Relaxed crystal structures

TlNbOI4 (C2), relaxed in r2SCAN+rVV10:
{"group": "C2", "cell": {"a": 14.391, "b": 4.022, "c": 8.157, "beta": 106.8}, "sites": [["Tl", "2a", 0, 0, 0], ["Nb", "2b", 0, 0.561, 0.5], ["O", "2b", 0, 0.0017, 0.5], ["I", "4c", 0.1414, 0.4936, 0.3314], ["I", "4c", 0.1445, 0.4944, 0.8114]]}

TlI3 (C2/m), relaxed in r2SCAN+rVV10:
{"group": "C2/m", "cell": {"a": 18.148, "b": 4.527, "c": 9.447, "beta": 120.8}, "sites": [["Tl", "4i", 0.0144, 0.5, 0.2107], ["I", "4i", 0.1393, 0, 0.1196], ["I", "4i", 0.1433, 0, 0.8048], ["I", "4i", 0.1513, 0, 0.5072]]}

TlI3 (C2/m), relaxed in r2SCAN+rVV10:
{"group": "C2/m", "cell": {"a": 5.541, "b": 15.562, "c": 7.75, "beta": 90.91}, "sites": [["Tl", "4i", 0.2192, 0, 0.6847], ["I", "4g", 0, 0.1433, 0], ["I", "8j", 0.1948, 0.3551, 0.6853]]}

TlI2 (P-1), relaxed in r2SCAN+rVV10:
{"group": "P-1", "cell": {"a": 7.875, "b": 5.242, "c": 12.505, "alpha": 78.19, "beta": 80.07, "gamma": 90.31}, "sites": [["Tl", "2i", 0.8988, 0.1924, 0.1758], ["Tl", "2i", 0.3128, 0.6415, 0.1577], ["I", "2i", 0.2684, 0.2235, 0.9678], ["I", "2i", 0.5437, 0.3221, 0.3609], ["I", "2i", 0.8553, 0.6138, 0.3687], ["I", "2i", 0.2294, 0.0209, 0.3514]]}

TlI5 (P-1), relaxed in r2SCAN+rVV10:
{"group": "P-1", "cell": {"a": 4.49, "b": 9.645, "c": 13.18, "alpha": 69.92, "beta": 81.42, "gamma": 90.38}, "sites": [["Tl", "2i", 0.4951, 0.1847, 0.0246], ["I", "2i", 0.9137, 0.889, 0.1735], ["I", "2i", 0.9185, 0.5755, 0.1797], ["I", "2i", 0.9246, 0.2676, 0.199], ["I", "2i", 0.1727, 0.6272, 0.4871], ["I", "2i", 0.33, 0.1171, 0.5067]]}

TlI3 (C2/m), relaxed in r2SCAN+rVV10:
{"group": "C2/m", "cell": {"a": 15.81, "b": 4.522, "c": 9.473, "beta": 99.93}, "sites": [["Tl", "4i", 0.0128, 0.5, 0.199], ["I", "4i", 0.1418, 0, 0.0304], ["I", "4i", 0.1454, 0, 0.7152], ["I", "4i", 0.1444, 0, 0.4093]]}

TlI5 (Immm), relaxed in r2SCAN+rVV10:
{"group": "Immm", "cell": {"a": 15.615, "b": 4.494, "c": 15.179}, "sites": [["Tl", "4j", 0.5, 0, 0.219], ["I", "4e", 0.1363, 0, 0], ["I", "8m", 0.1491, 0, 0.1915], ["I", "8m", 0.1407, 0, 0.4089]]}

TlI3 (C2/m), relaxed in r2SCAN:
{"group": "C2/m", "cell": {"a": 16.373, "b": 4.639, "c": 9.549, "beta": 99.74}, "sites": [["Tl", "4i", 0.0158, 0.5, 0.2026], ["I", "4i", 0.1369, 0, 0.0245], ["I", "4i", 0.1404, 0, 0.7124], ["I", "4i", 0.1432, 0, 0.4084]]}
